Relaxed surfaces of Hf4C2Ga (P63/mmc)

Miller indices refer to the conventional cell with roughly a = 3.3 Å, c = 23.6 Å. A slab's termination, or an adsorbate's site, needn't be the most stable one. Unless it was free, the lattice is the bulk crystal's, which may come from another functional.

A (0001) slab (4 C, 2 Ga and 8 Hf atoms), relaxed in r2SCAN:
14
Lattice="3.2782 0 0 -1.6391 2.839 0 0 0 36.7133" pbc="T T F"
Hf 0 1.893 7.5
C 1.639 0.946 8.752
Hf 0 0 9.998
Ga 0 1.893 12.242
Hf 0 0 14.499
C 1.639 0.946 15.717
Hf 0 1.893 16.99
Hf 1.639 0.946 19.723
C 0 1.893 20.997
Hf 0 0 22.214
Ga 1.639 0.946 24.471
Hf 0 0 26.715
C 0 1.893 27.961
Hf 1.639 0.946 29.213
